Relaxed point defects in CuGaO2 (R-3m)

Each is one defect in a periodic cell, named by the atoms that it adds and removes. Nearby atoms may have rearranged, and its site needn't be the most stable one. Unless it was free, the lattice is the bulk crystal's, which may come from another functional.

One O vacancy (Cu20Ga20O39, charge +2), loosely relaxed in r2SCAN+rVV10:
79
Lattice="0 10.2329 0 7.385 4.2637 -5.7094 -7.385 4.2637 -5.7094" pbc="T T T"
Cu -0.031 8.517 -11.369
O -1.448 11.064 -9.569
O 1.442 11.059 -9.568
O -0.003 13.654 -9.589
O -1.475 16.247 -9.573
O 1.469 16.247 -9.571
Ga -2.961 10.24 -8.582
Ga 2.956 10.237 -8.578
Ga -1.491 12.829 -8.573
Ga 1.486 12.828 -8.573
Ga -2.99 15.333 -8.567
Ga 2.985 15.331 -8.568
Ga -0.002 15.359 -8.59
Ga -1.59 7.616 -8.467
Ga 1.591 7.612 -8.458
Ga -0.003 10.368 -8.459
O 0 6.903 -7.615
O -1.415 9.35 -7.616
O 1.412 9.348 -7.616
O -4.411 9.373 -7.563
O 4.409 9.372 -7.563
O -2.934 11.934 -7.566
O 2.93 11.934 -7.565
O -1.479 14.54 -7.568
O 1.477 14.539 -7.569
O -3.013 6.793 -7.524
O 3.015 6.79 -7.523
O -0.001 12.021 -7.534
O -4.454 14.484 -7.546
O 4.451 14.483 -7.546
Cu -1.462 4.294 -5.717
Cu 1.457 4.284 -5.718
Cu -5.993 6.721 -5.701
Cu 5.983 6.728 -5.702
Cu -2.967 6.812 -5.688
Cu 2.963 6.819 -5.687
Cu -0.001 6.876 -5.732
Cu 1.422 9.342 -5.739
Cu -4.393 9.376 -5.72
Cu -1.455 9.368 -5.739
Cu 4.395 9.381 -5.72
Cu -2.924 11.912 -5.718
Cu 2.93 11.929 -5.718
Cu -5.957 12.038 -5.706
Cu 0.002 11.988 -5.697
Cu 5.953 12.047 -5.707
Cu -4.552 14.474 -5.701
Cu 4.547 14.472 -5.7
O -4.476 4.251 -3.858
O -1.482 4.264 -3.869
O 1.477 4.265 -3.87
O 4.467 4.253 -3.859
O -2.961 6.817 -3.857
O -0.004 6.818 -3.879
O 2.954 6.819 -3.856
O -4.429 9.38 -3.874
O -1.488 9.374 -3.892
O 1.48 9.373 -3.894
O 4.424 9.383 -3.874
O -2.955 11.939 -3.871
O -0.002 11.944 -3.869
O 2.951 11.942 -3.871
Ga -2.919 3.404 -2.856
Ga -0.001 3.407 -2.857
Ga 2.916 3.405 -2.854
Ga -1.475 5.97 -2.854
Ga 1.471 5.97 -2.853
Ga -2.945 8.523 -2.856
Ga -0.002 8.528 -2.881
Ga 2.941 8.524 -2.855
Ga -1.466 11.075 -2.867
Ga 1.463 11.075 -2.869
O 0 10.219 -1.872
O -1.463 2.542 -1.836
O 1.462 2.541 -1.834
O -0.001 5.114 -1.847
O -1.472 7.679 -1.841
O 1.469 7.679 -1.841
Cu -0.001 5.116 -0.011

One Ga vacancy (Cu20Ga19O40, charge -3), relaxed in r2SCAN+rVV10:
79
Lattice="0 10.2329 0 7.385 4.2637 -5.7094 -7.385 4.2637 -5.7094" pbc="T T T"
Cu 0.002 13.639 -11.41
O 0 8.516 -9.576
O -1.472 11.079 -9.586
O 1.471 11.078 -9.586
O 0 13.644 -9.563
O -1.469 16.197 -9.56
O 1.47 16.197 -9.56
Ga -1.48 7.674 -8.567
Ga 1.482 7.674 -8.567
Ga -2.975 10.244 -8.557
Ga 0 10.232 -8.583
Ga 2.976 10.243 -8.557
Ga -1.49 12.791 -8.566
Ga 1.492 12.79 -8.566
Ga -2.974 15.337 -8.576
Ga 0.001 15.349 -8.55
Ga 2.977 15.336 -8.577
O -2.94 6.82 -7.56
O 0.002 6.833 -7.559
O 2.944 6.819 -7.56
O -4.415 9.357 -7.562
O -1.468 9.383 -7.574
O 1.471 9.383 -7.574
O 4.418 9.357 -7.562
O -2.925 11.943 -7.563
O 0.002 11.937 -7.57
O 2.929 11.942 -7.563
O -4.405 14.508 -7.541
O -1.47 14.503 -7.548
O 1.474 14.502 -7.548
O 4.41 14.507 -7.541
Cu -4.423 4.265 -5.707
Cu -1.473 4.27 -5.698
Cu 1.477 4.271 -5.698
Cu 4.423 4.263 -5.707
Cu -5.911 6.809 -5.727
Cu -2.959 6.819 -5.717
Cu -0.002 6.784 -5.713
Cu 2.963 6.82 -5.718
Cu 5.91 6.808 -5.727
Cu -4.428 9.378 -5.712
Cu -1.516 9.408 -5.727
Cu 1.519 9.408 -5.727
Cu 4.427 9.378 -5.712
Cu -5.861 11.901 -5.697
Cu -2.956 11.94 -5.712
Cu 0 11.944 -5.724
Cu 2.961 11.94 -5.712
Cu 5.861 11.901 -5.697
O -4.443 4.263 -3.864
O -1.49 4.258 -3.856
O 1.491 4.26 -3.856
O 4.443 4.264 -3.864
O -0.002 6.655 -3.928
O -2.977 6.808 -3.883
O 2.977 6.809 -3.884
O -4.458 9.373 -3.861
O 4.457 9.374 -3.861
O -1.635 9.468 -3.941
O 1.633 9.468 -3.942
O -2.968 11.96 -3.862
O -0.001 11.966 -3.892
O 2.968 11.96 -3.862
Ga -2.938 3.41 -2.857
Ga 0.001 3.409 -2.858
Ga 2.94 3.411 -2.857
Ga 1.424 6.05 -2.852
Ga -2.85 8.525 -2.857
Ga 2.851 8.527 -2.858
Ga -1.423 11.001 -2.865
Ga 1.427 11.003 -2.867
Ga -1.424 6.048 -2.85
O -1.488 2.559 -1.859
O 1.492 2.561 -1.859
O 0.002 5.085 -1.824
O -1.632 7.582 -1.773
O 1.637 7.583 -1.774
O 0.003 10.398 -1.788
Cu 0.003 0.048 -0.003

One Ga vacancy (Cu20Ga19O40, charge -2, atomic moments summing to 1.1 μB), relaxed in r2SCAN+rVV10:
79
Lattice="0 10.2329 0 7.385 4.2637 -5.7094 -7.385 4.2637 -5.7094" pbc="T T T"
Cu -0.001 13.636 -11.411
O 0.001 8.516 -9.577
O -1.472 11.078 -9.587
O 1.472 11.078 -9.588
O 0 13.644 -9.566
O -1.47 16.197 -9.563
O 1.471 16.196 -9.565
Ga -1.482 7.675 -8.566
Ga 1.483 7.674 -8.566
Ga -2.975 10.244 -8.561
Ga 0.001 10.234 -8.581
Ga 2.976 10.244 -8.561
Ga -1.489 12.791 -8.566
Ga 1.491 12.791 -8.567
Ga -2.975 15.336 -8.573
Ga 0.001 15.347 -8.551
Ga 2.977 15.336 -8.573
O -2.941 6.821 -7.557
O 0.001 6.832 -7.557
O 2.943 6.82 -7.559
O -4.415 9.36 -7.559
O -1.469 9.385 -7.568
O 1.471 9.384 -7.57
O 4.416 9.358 -7.56
O -2.927 11.942 -7.561
O 0.001 11.937 -7.568
O 2.93 11.943 -7.562
O -4.409 14.505 -7.539
O -1.471 14.503 -7.545
O 1.474 14.504 -7.547
O 4.412 14.506 -7.54
Cu -4.425 4.266 -5.708
Cu -1.474 4.271 -5.697
Cu 1.479 4.27 -5.698
Cu 4.424 4.263 -5.707
Cu -5.911 6.809 -5.727
Cu -2.958 6.817 -5.717
Cu -0.002 6.77 -5.713
Cu 2.962 6.821 -5.718
Cu 5.909 6.811 -5.727
Cu -4.427 9.378 -5.712
Cu -1.533 9.418 -5.724
Cu 1.537 9.42 -5.726
Cu 4.428 9.381 -5.713
Cu -5.847 11.893 -5.699
Cu -2.956 11.94 -5.712
Cu 0.002 11.946 -5.723
Cu 2.96 11.936 -5.712
Cu 5.845 11.891 -5.697
O -4.442 4.263 -3.867
O -1.49 4.259 -3.858
O 1.491 4.26 -3.859
O 4.444 4.264 -3.866
O 0 6.659 -3.931
O -2.974 6.81 -3.886
O 2.975 6.81 -3.885
O -4.456 9.374 -3.864
O 4.457 9.374 -3.863
O -1.628 9.465 -3.943
O 1.634 9.468 -3.945
O -2.968 11.957 -3.866
O 0 11.964 -3.892
O 2.97 11.959 -3.864
Ga -2.937 3.409 -2.857
Ga 0.001 3.409 -2.858
Ga 2.939 3.411 -2.857
Ga -1.424 6.047 -2.851
Ga 1.425 6.048 -2.853
Ga -2.852 8.525 -2.857
Ga 2.854 8.526 -2.859
Ga -1.423 11.004 -2.864
Ga 1.426 11.005 -2.866
O -1.489 2.558 -1.857
O 1.491 2.56 -1.857
O 0.002 5.088 -1.824
O -1.633 7.582 -1.77
O 1.631 7.586 -1.772
O 0.002 10.394 -1.784
Cu 0.003 0.057 -0.002

One interstitial O atom (Cu20Ga20O41, charge -2), loosely relaxed in r2SCAN+rVV10:
81
Lattice="0 10.2329 0 7.385 4.2637 -5.7094 -7.385 4.2637 -5.7094" pbc="T T T"
O 0.004 8.528 -9.572
O -1.473 11.087 -9.569
O 0.023 13.634 -9.563
O -1.419 16.173 -9.615
O 1.492 16.188 -9.554
O 1.445 11.059 -9.504
Ga -1.466 7.664 -8.602
Ga 1.48 7.668 -8.575
Ga -2.961 10.25 -8.603
Ga 2.954 10.235 -8.556
Ga -1.472 12.794 -8.563
Ga -2.942 15.349 -8.613
Ga -0.004 10.222 -8.531
Ga 1.486 12.785 -8.545
Ga 0.014 15.342 -8.545
Ga 2.953 15.343 -8.503
O -2.738 6.695 -7.571
O 0.036 6.822 -7.566
O 2.955 6.827 -7.558
O -1.474 9.384 -7.554
O -4.436 9.63 -7.567
O -2.939 11.969 -7.565
O -4.434 14.497 -7.566
O -1.46 14.477 -7.575
O 1.489 9.356 -7.541
O 4.421 9.355 -7.541
O -0.007 11.943 -7.548
O 2.952 11.933 -7.503
O 1.467 14.491 -7.49
O 4.443 14.49 -7.489
O -4.418 7.679 -6.042
Cu -4.434 4.283 -5.719
Cu -1.51 4.345 -5.721
Cu -7.356 4.357 -5.719
Cu -6.086 6.722 -5.677
Cu -2.761 6.709 -5.676
Cu -0.094 6.809 -5.715
Cu 5.999 6.811 -5.716
Cu 2.958 6.887 -5.729
Cu 1.48 9.346 -5.707
Cu 4.423 9.341 -5.707
Cu -7.352 9.365 -5.705
Cu -1.525 9.369 -5.706
Cu -4.44 9.599 -5.67
Cu -5.844 11.865 -5.707
Cu -3.019 11.863 -5.707
Cu -0.062 11.927 -5.725
Cu 5.971 11.942 -5.723
Cu 1.522 4.222 -5.631
Cu 4.382 4.221 -5.629
Cu 2.953 12.019 -5.639
O -4.434 4.262 -3.868
O -1.485 4.264 -3.863
O -0.01 6.827 -3.859
O 2.95 6.883 -3.909
O -1.506 9.373 -3.855
O 1.469 9.381 -3.872
O 4.434 9.379 -3.873
O -0.054 11.911 -3.907
O 1.505 4.247 -3.782
O 4.396 4.245 -3.777
O -2.924 6.796 -3.792
O -4.434 9.42 -3.78
O -2.97 11.925 -3.845
O 2.951 11.982 -3.788
Ga -2.957 3.405 -2.869
Ga -0.011 3.402 -2.894
Ga 1.477 5.984 -2.896
Ga -0.011 8.533 -2.856
Ga 1.463 11.088 -2.897
Ga -1.474 5.962 -2.821
Ga -2.965 8.519 -2.833
Ga 2.951 8.535 -2.836
Ga -1.491 11.081 -2.839
Ga 2.96 3.415 -2.305
O 1.269 2.443 -1.856
O -1.511 2.559 -1.858
O 1.458 7.706 -1.856
O -0.02 10.216 -1.863
O -0.007 5.118 -1.843
O -1.469 7.682 -1.836

One interstitial O atom (Cu20Ga20O41, charge -1, atomic moments summing to 1 μB), loosely relaxed in r2SCAN+rVV10:
81
Lattice="0 10.2329 0 7.385 4.2637 -5.7094 -7.385 4.2637 -5.7094" pbc="T T T"
Cu 0 13.657 -11.413
O 0.011 8.535 -9.582
O -1.47 11.089 -9.578
O 0.017 13.643 -9.564
O -1.429 16.181 -9.601
O 1.489 16.192 -9.556
O 1.438 11.066 -9.523
Ga -1.462 7.675 -8.605
Ga 1.482 7.673 -8.571
Ga -2.957 10.243 -8.598
Ga 2.953 10.241 -8.566
Ga -1.473 12.797 -8.564
Ga -2.944 15.354 -8.601
Ga -0.003 10.229 -8.526
Ga 1.485 12.792 -8.548
Ga 0.014 15.348 -8.54
Ga 2.955 15.349 -8.507
O -2.763 6.737 -7.562
O 0.029 6.83 -7.56
O 2.955 6.833 -7.553
O -1.468 9.388 -7.55
O -4.421 9.569 -7.552
O -0.007 11.948 -7.551
O -2.937 11.959 -7.563
O -4.433 14.497 -7.562
O -1.468 14.488 -7.563
O 1.489 9.366 -7.546
O 4.421 9.366 -7.546
O 2.95 11.934 -7.511
O 1.47 14.495 -7.494
O 4.445 14.497 -7.493
O -4.478 7.579 -5.998
Cu -1.503 4.301 -5.718
Cu -6.126 6.72 -5.693
Cu -2.761 6.765 -5.682
Cu -0.051 6.827 -5.711
Cu 5.943 6.825 -5.716
Cu 2.949 6.874 -5.721
Cu -1.487 9.393 -5.702
Cu 1.482 9.35 -5.709
Cu 4.418 9.362 -5.709
Cu -4.4 9.541 -5.666
Cu -5.855 11.88 -5.703
Cu -3.001 11.874 -5.706
Cu -0.05 11.921 -5.724
Cu 5.964 11.936 -5.713
Cu -4.428 14.47 -5.719
Cu 1.533 4.224 -5.635
Cu 4.381 4.228 -5.637
Cu 2.952 12.015 -5.645
O -4.433 4.267 -3.872
O -1.49 4.273 -3.871
O -0.003 6.821 -3.86
O 2.951 6.867 -3.897
O -1.496 9.375 -3.851
O 1.472 9.374 -3.871
O 4.435 9.383 -3.871
O -0.049 11.914 -3.904
O 1.507 4.244 -3.784
O 4.403 4.248 -3.79
O -2.917 6.812 -3.805
O -4.426 9.42 -3.786
O -2.967 11.932 -3.847
O 2.951 11.984 -3.787
Ga -2.96 3.411 -2.867
Ga -0.018 3.407 -2.903
Ga 1.483 5.976 -2.879
Ga -0.005 8.527 -2.854
Ga 1.463 11.08 -2.901
Ga -1.472 5.967 -2.817
Ga -2.961 8.528 -2.823
Ga 2.956 8.531 -2.838
Ga -1.489 11.084 -2.84
Ga 2.946 3.402 -2.38
O 1.271 2.452 -1.857
O -1.506 2.566 -1.854
O -0.012 10.218 -1.855
O -0.006 5.116 -1.839
O -1.466 7.683 -1.83
O 1.468 7.692 -1.849
Cu 0.011 0.033 -0.01

One interstitial Ga atom (Cu20Ga21O40, charge +3), loosely relaxed in r2SCAN+rVV10:
81
Lattice="0 10.2329 0 7.385 4.2637 -5.7094 -7.385 4.2637 -5.7094" pbc="T T T"
Cu 0.013 13.636 -11.388
O 0.002 8.548 -9.569
O -1.457 11.078 -9.57
O 1.54 11.128 -9.6
O -1.472 16.196 -9.565
O 1.491 16.195 -9.571
O 0.025 13.633 -9.542
Ga -1.476 7.672 -8.568
Ga 1.474 7.679 -8.568
Ga -2.954 10.236 -8.574
Ga -1.487 12.792 -8.566
Ga -2.955 15.33 -8.56
Ga -0.005 15.364 -8.561
Ga -0.047 10.211 -8.5
Ga 2.955 15.409 -8.508
Ga 2.956 10.185 -8.418
Ga 1.422 12.833 -8.41
O -2.918 6.795 -7.545
O 0.011 6.831 -7.546
O 2.957 6.867 -7.539
O -4.427 9.409 -7.548
O -1.499 9.366 -7.523
O 1.45 9.397 -7.535
O 4.461 9.398 -7.536
O -2.943 11.933 -7.539
O -0.007 11.912 -7.533
O 2.949 11.946 -7.533
O -4.431 14.49 -7.524
O -1.455 14.49 -7.537
O 1.505 14.53 -7.528
O 4.404 14.524 -7.53
Cu -6.319 6.568 -5.752
Cu -4.423 9.856 -5.756
Cu -4.436 4.272 -5.687
Cu 1.5 4.29 -5.677
Cu 4.387 4.269 -5.678
Cu -2.555 6.601 -5.748
Cu 0.038 6.815 -5.703
Cu 5.856 6.815 -5.705
Cu 2.957 6.855 -5.696
Cu -1.494 9.369 -5.676
Cu 1.467 9.389 -5.684
Cu 4.436 9.38 -5.685
Cu -0.019 11.913 -5.689
Cu 2.96 11.942 -5.67
Cu 5.899 11.908 -5.687
Cu -5.931 11.962 -5.703
Cu -2.931 11.968 -5.702
Cu -1.421 14.475 -5.702
Cu 7.335 14.467 -5.699
Ga -4.448 7.682 -5.023
O -1.48 4.278 -3.861
O -0.022 6.811 -3.859
O 2.952 6.829 -3.858
O -3.024 6.862 -3.893
O -4.438 9.309 -3.891
O -2.97 11.928 -3.861
O -0.012 11.927 -3.857
O -4.431 4.298 -3.842
O 1.482 4.254 -3.837
O 4.424 4.256 -3.838
O -1.511 9.36 -3.83
O 1.471 9.372 -3.848
O 4.431 9.374 -3.847
O 2.953 11.936 -3.829
Ga -2.947 3.415 -2.859
Ga -0.001 3.401 -2.859
Ga 1.48 5.967 -2.859
Ga 0.007 8.524 -2.853
Ga -1.474 11.089 -2.853
Ga 1.476 11.067 -2.852
Ga 2.956 3.4 -2.83
Ga -1.428 5.942 -2.796
Ga 2.954 8.523 -2.832
Ga -2.908 8.557 -2.696
O 1.447 2.53 -1.836
O -1.488 2.562 -1.839
O 0.023 5.096 -1.813
O -1.472 7.642 -1.823
O 1.469 7.666 -1.83
O -0.02 10.222 -1.825

One interstitial Ga atom (Cu20Ga21O40, charge +1), relaxed in r2SCAN+rVV10:
81
Lattice="0 10.2329 0 7.385 4.2637 -5.7094 -7.385 4.2637 -5.7094" pbc="T T T"
Cu 0.014 8.529 -11.403
O 0.009 8.523 -9.566
O -1.477 11.096 -9.568
O 1.487 11.087 -9.562
O -0.014 13.641 -9.56
O -1.475 16.191 -9.572
O 1.464 16.203 -9.558
Ga -1.466 7.665 -8.583
Ga -2.958 10.248 -8.584
Ga 0.013 10.241 -8.594
Ga -2.96 15.33 -8.593
Ga 1.473 7.669 -8.541
Ga 2.957 10.221 -8.533
Ga -1.48 12.788 -8.544
Ga 1.471 12.794 -8.538
Ga -0.007 15.346 -8.545
Ga 2.948 15.352 -8.529
O -2.961 6.787 -7.565
O -4.465 9.397 -7.561
O -1.454 9.401 -7.559
O -0.014 6.826 -7.54
O 2.95 6.821 -7.541
O 1.48 9.381 -7.537
O 4.43 9.352 -7.529
O -2.954 11.927 -7.536
O 0.004 11.939 -7.536
O 2.955 11.938 -7.544
O -4.431 14.488 -7.539
O -1.485 14.49 -7.539
O 1.457 14.507 -7.53
O 4.429 14.49 -7.534
Ga -2.882 8.538 -5.851
Cu 1.447 4.262 -5.695
Cu 4.427 4.252 -5.69
Cu -2.977 6.223 -5.69
Cu -5.908 6.817 -5.695
Cu -0.023 6.824 -5.698
Cu 2.968 6.837 -5.702
Cu 5.895 6.841 -5.699
Cu 4.428 9.331 -5.692
Cu 1.567 9.38 -5.693
Cu 7.317 9.379 -5.693
Cu -4.922 9.659 -5.684
Cu -0.905 9.719 -5.683
Cu -2.959 11.918 -5.692
Cu 2.955 11.943 -5.704
Cu 5.898 11.947 -5.703
Cu -5.955 11.983 -5.694
Cu 0.064 12.014 -5.691
Cu -4.477 14.436 -5.696
Cu -1.445 14.441 -5.695
O -4.442 4.248 -3.854
O -1.475 4.248 -3.852
O 1.459 4.258 -3.858
O -0.018 6.827 -3.855
O 2.947 6.831 -3.863
O 1.488 9.376 -3.851
O 4.427 9.362 -3.851
O 2.942 11.929 -3.865
O 4.427 4.261 -3.841
O -2.959 6.765 -3.832
O -4.479 9.403 -3.828
O -1.433 9.411 -3.829
O -2.957 11.927 -3.849
O 0.005 11.944 -3.849
Ga 2.934 3.402 -2.869
Ga 1.457 5.976 -2.883
Ga -2.955 3.4 -2.85
Ga -0.003 3.406 -2.826
Ga -1.483 5.959 -2.825
Ga -2.955 8.527 -2.83
Ga 0.002 8.529 -2.824
Ga 2.953 8.52 -2.832
Ga -1.476 11.09 -2.817
Ga 1.477 11.083 -2.84
O -1.478 2.557 -1.829
O 1.484 2.559 -1.828
O -0.006 5.117 -1.829
O -1.483 7.675 -1.834
O 1.472 7.672 -1.83
O 0.019 10.24 -1.818

One interstitial Ga atom (Cu20Ga21O40, charge +2, atomic moments summing to 1 μB), loosely relaxed in r2SCAN+rVV10:
81
Lattice="0 10.2329 0 7.385 4.2637 -5.7094 -7.385 4.2637 -5.7094" pbc="T T T"
Cu 0.015 13.637 -11.392
O 0 8.537 -9.568
O -1.465 11.079 -9.566
O 1.502 11.097 -9.555
O -1.462 16.192 -9.566
O 1.486 16.196 -9.563
O 0.021 13.632 -9.546
Ga -1.477 7.671 -8.566
Ga 1.476 7.677 -8.561
Ga -2.955 10.236 -8.57
Ga -1.483 12.792 -8.563
Ga -2.951 15.34 -8.563
Ga -0.002 15.354 -8.551
Ga -0.027 10.215 -8.508
Ga 2.954 15.381 -8.508
Ga 2.955 10.198 -8.45
Ga 1.441 12.811 -8.446
O -2.911 6.795 -7.548
O 0.011 6.827 -7.543
O 2.955 6.849 -7.54
O -4.429 9.427 -7.548
O -1.493 9.37 -7.529
O 1.459 9.378 -7.527
O 4.451 9.378 -7.527
O -2.946 11.939 -7.538
O -0.017 11.922 -7.529
O 2.952 11.941 -7.524
O -4.431 14.498 -7.532
O -1.463 14.488 -7.536
O 1.487 14.518 -7.522
O 4.422 14.516 -7.524
Cu -4.433 4.277 -5.691
Cu 1.502 4.272 -5.675
Cu 4.4 4.267 -5.678
Cu -6.39 6.545 -5.727
Cu -2.499 6.567 -5.725
Cu 0.056 6.821 -5.699
Cu 5.843 6.818 -5.701
Cu 2.954 6.856 -5.698
Cu -1.487 9.372 -5.684
Cu 1.47 9.371 -5.683
Cu 4.431 9.371 -5.683
Cu -4.419 9.923 -5.727
Cu -0.022 11.919 -5.689
Cu 5.922 11.919 -5.689
Cu -5.942 11.978 -5.698
Cu -2.921 11.977 -5.698
Cu 2.956 11.952 -5.671
Cu -1.427 14.46 -5.697
Cu 7.332 14.454 -5.7
Ga -4.456 7.679 -5.216
O -1.481 4.273 -3.855
O -0.014 6.815 -3.855
O 2.952 6.838 -3.86
O -2.968 11.932 -3.857
O -0.019 11.93 -3.858
O -4.432 4.287 -3.845
O 1.483 4.257 -3.834
O 4.422 4.258 -3.838
O -2.981 6.835 -3.847
O -4.435 9.349 -3.847
O -1.502 9.366 -3.838
O 1.473 9.376 -3.846
O 4.431 9.377 -3.846
O 2.953 11.946 -3.831
Ga -2.952 3.412 -2.851
Ga -0.003 3.406 -2.855
Ga 1.479 5.972 -2.857
Ga 0.003 8.527 -2.853
Ga 1.474 11.077 -2.856
Ga 2.954 3.408 -2.809
Ga -1.449 5.952 -2.797
Ga 2.954 8.529 -2.831
Ga -1.478 11.088 -2.847
Ga -2.924 8.546 -2.743
O 1.435 2.529 -1.839
O -1.489 2.56 -1.834
O 0.018 5.105 -1.818
O -1.465 7.66 -1.821
O 1.47 7.678 -1.829
O -0.014 10.225 -1.83

O in place of one Cu atom (Cu19Ga20O41, charge -1), loosely relaxed in r2SCAN+rVV10:
80
Lattice="0 10.2329 0 7.385 4.2637 -5.7094 -7.385 4.2637 -5.7094" pbc="T T T"
O -0.015 8.517 -11.042
O -1.474 11.081 -9.576
O 1.474 11.079 -9.576
O -0.001 13.641 -9.579
O -1.479 16.203 -9.571
O 1.479 16.201 -9.57
O -0.002 8.521 -9.524
Ga -1.5 7.658 -8.556
Ga 1.5 7.658 -8.559
Ga -2.953 10.228 -8.575
Ga 2.953 10.228 -8.573
Ga -0.001 10.254 -8.565
Ga -1.481 12.792 -8.574
Ga 1.481 12.791 -8.574
Ga -2.964 15.343 -8.574
Ga 0 15.349 -8.575
Ga 2.966 15.341 -8.572
O -2.964 6.814 -7.557
O 0.002 6.824 -7.555
O 2.965 6.815 -7.558
O -4.427 9.378 -7.564
O -1.471 9.376 -7.567
O 1.472 9.375 -7.567
O 4.43 9.379 -7.563
O -2.95 11.935 -7.561
O 0.001 11.947 -7.565
O 2.951 11.934 -7.562
O -4.425 14.492 -7.563
O -1.475 14.499 -7.564
O 1.477 14.498 -7.565
O 4.429 14.489 -7.562
Cu -1.487 4.27 -5.718
Cu 1.488 4.274 -5.718
Cu -5.932 6.782 -5.717
Cu -2.984 6.805 -5.712
Cu 0.003 6.824 -5.707
Cu 2.978 6.809 -5.712
Cu 5.94 6.793 -5.718
Cu -4.444 9.365 -5.717
Cu -1.498 9.361 -5.727
Cu 1.5 9.362 -5.726
Cu 4.445 9.384 -5.717
Cu -2.965 11.939 -5.712
Cu 2.968 11.941 -5.713
Cu -5.922 11.969 -5.712
Cu 0 11.975 -5.726
Cu 5.926 11.989 -5.713
Cu -4.468 14.489 -5.715
Cu 4.485 14.478 -5.714
O -4.432 4.256 -3.864
O -1.479 4.275 -3.872
O 1.478 4.275 -3.873
O 4.432 4.253 -3.863
O -2.962 6.815 -3.867
O 0 6.835 -3.861
O 2.961 6.815 -3.868
O -4.438 9.373 -3.87
O -1.509 9.36 -3.898
O 1.509 9.36 -3.896
O 4.437 9.375 -3.87
O -2.945 11.933 -3.864
O 2.943 11.932 -3.865
O -0.001 11.975 -3.898
Ga -2.94 3.407 -2.861
Ga 0.001 3.412 -2.867
Ga 2.942 3.407 -2.863
Ga -1.475 5.977 -2.856
Ga 1.477 5.977 -2.856
Ga -2.95 8.526 -2.86
Ga 2.951 8.526 -2.86
Ga 0.001 8.56 -2.839
Ga -1.449 11.069 -2.842
Ga 1.45 11.069 -2.842
O -1.471 2.566 -1.857
O 1.475 2.565 -1.856
O 0.002 5.118 -1.855
O -1.482 7.673 -1.852
O 1.485 7.671 -1.851
O 0 10.233 -1.944
Cu -0.001 5.113 -0.008

O in place of one Ga atom (Cu20Ga19O41, charge -1), relaxed in r2SCAN+rVV10:
80
Lattice="0 10.2329 0 7.385 4.2637 -5.7094 -7.385 4.2637 -5.7094" pbc="T T T"
O 0.005 8.576 -9.591
O -1.473 11.078 -9.613
O 1.465 11.078 -9.613
O -0.004 13.639 -9.611
O -1.531 16.16 -9.586
O 1.517 16.169 -9.59
Ga -1.486 7.675 -8.611
Ga 1.477 7.674 -8.598
Ga -2.977 10.243 -8.584
Ga -0.006 10.245 -8.568
Ga 2.967 10.239 -8.587
Ga -1.491 12.791 -8.596
Ga 1.482 12.791 -8.595
Ga -2.985 15.33 -8.564
Ga -0.006 15.345 -8.602
Ga 2.976 15.327 -8.575
O -2.945 6.827 -7.584
O -0.009 6.825 -7.614
O 2.934 6.818 -7.58
O 4.406 9.348 -7.582
O -4.418 9.352 -7.584
O -1.487 9.38 -7.589
O 1.475 9.382 -7.584
O -2.924 11.944 -7.583
O -0.004 11.946 -7.591
O 2.915 11.941 -7.583
O -4.419 14.5 -7.559
O -1.468 14.496 -7.573
O 1.459 14.498 -7.575
O 4.409 14.496 -7.562
Cu -0.002 6.751 -5.757
Cu -4.387 4.288 -5.731
Cu 4.372 4.292 -5.736
Cu -5.917 6.781 -5.747
Cu -2.956 6.818 -5.748
Cu 2.966 6.823 -5.745
Cu 5.91 6.807 -5.747
Cu -4.435 9.383 -5.741
Cu -1.551 9.401 -5.745
Cu 1.554 9.421 -5.745
Cu 4.409 9.385 -5.739
Cu -5.806 11.866 -5.734
Cu -2.959 11.927 -5.737
Cu 2.969 11.925 -5.737
Cu 5.754 11.851 -5.732
Cu -0.014 11.978 -5.748
Cu -1.455 14.488 -5.727
Cu 1.443 14.492 -5.728
O -0.006 6.654 -3.966
O -1.63 9.458 -3.959
O 1.624 9.463 -3.96
O -1.497 4.245 -3.886
O 1.487 4.244 -3.889
O -4.45 4.259 -3.897
O 4.438 4.264 -3.904
O -2.988 6.801 -3.922
O 2.976 6.805 -3.918
O -4.463 9.371 -3.896
O 4.451 9.372 -3.893
O -2.975 11.949 -3.894
O -0.005 11.965 -3.922
O 2.969 11.955 -3.895
Ga -2.951 3.406 -2.884
Ga -0.004 3.398 -2.877
Ga 2.943 3.41 -2.882
Ga -1.434 6.018 -2.905
Ga 1.423 6.024 -2.905
Ga -2.876 8.519 -2.904
Ga 2.868 8.527 -2.899
Ga -1.442 11.015 -2.904
Ga 1.437 11.019 -2.908
O -1.505 2.562 -1.875
O 1.498 2.563 -1.874
O -0.001 5.081 -1.852
O -1.714 7.526 -1.803
O 1.703 7.535 -1.801
O 0.001 10.489 -1.808
O -0.035 8.516 -0.067
Cu 0.014 0.133 -0.03
Cu -0.004 5.043 -0.029
